Relaxed structures from a DFT study of a free-standing (001) film of 6 cation layers cut from polar orthorhombic (Pca21) Hf0.5Zr0.5O2; polar axis c, Hf and Zr in alternate planes, bare, faces named by its polarization as cut

They can include metastable forms, forms that only their symmetry keeps from distorting, and reference structures, such as a clean host or a free molecule. Many lattices were held, and may come from another functional. Learned potentials proposed many of the starting structures, and made any amorphous part.

A film (6 Hf, 24 O and 6 Zr atoms), relaxed in r2SCAN+rVV10:
36
Lattice="5.0381 0 0 -0.0016 5.2489 0 0 0 28.6" pbc="T T F"
O 4.667 1.72 7.013
O 0.426 4.354 7.026
Zr 4.119 3.335 8
Hf 0.93 0.711 8.097
O 2.451 2.008 8.853
O 2.569 4.66 8.859
O 0.005 2.151 9.499
O 5.007 4.791 9.507
Hf 3.536 0.802 10.313
Zr 1.495 3.424 10.311
O 2.95 2.523 11.36
O 2.098 5.154 11.383
O 4.609 0.738 12.083
O 0.444 3.367 12.105
Zr 3.987 2.477 13.148
Hf 1.04 5.1 13.152
O 2.478 1.129 14.035
O 2.542 3.775 14.039
O 0.024 1.236 14.56
O 4.996 3.882 14.565
Hf 3.56 5.161 15.448
Zr 1.469 2.535 15.452
O 2.965 1.645 16.493
O 2.091 4.273 16.517
O 0.432 2.49 17.238
O 4.618 5.107 17.217
Zr 4.017 1.589 18.288
Hf 1.018 4.212 18.287
O 2.491 0.223 19.092
O 2.526 2.863 19.1
O 0.053 0.354 19.741
O 4.972 3.005 19.747
Hf 3.451 4.302 20.502
Zr 1.603 1.678 20.599
O 2.948 0.658 21.573
O 2.152 3.291 21.587

A film (6 Hf, 24 O and 6 Zr atoms), relaxed in r2SCAN+rVV10:
36
Lattice="5.0381 0 0 -0.0016 5.2489 0 0 0 29.2" pbc="T T F"
O 2.013 1.329 6.986
O 4.598 4.019 7.077
Zr 3.229 2.638 7.844
Hf 0.766 0.033 7.979
O 4.678 1.541 8.785
O 2.191 4.111 8.752
O 2.313 1.742 9.639
O 4.944 4.438 9.833
Hf 3.802 0.731 10.568
Zr 1.322 3.239 10.696
O 2.561 4.651 11.413
O 0.202 1.643 11.688
O 2.73 1.904 12.182
O 0.342 4.116 12.506
Hf 1.612 0.408 13.095
Zr 4.147 2.797 13.438
O 2.86 4.343 13.995
O 0.15 1.179 14.374
O 2.664 1.53 14.794
O 4.991 3.643 15.222
Hf 3.737 5.229 15.725
Zr 1.228 2.326 16.106
O 2.486 3.916 16.625
O 0.162 0.737 17.018
O 2.688 1.094 17.454
O 0.394 3.185 17.894
Hf 1.63 4.766 18.391
Zr 4.139 1.883 18.746
O 2.905 3.481 19.285
O 0.189 0.352 19.613
O 2.685 0.636 20.206
O -0.001 2.824 20.539
Hf 3.792 4.304 21.093
Zr 1.244 1.548 21.363
O 2.5 3.08 22.002
O 5.023 0.256 22.214
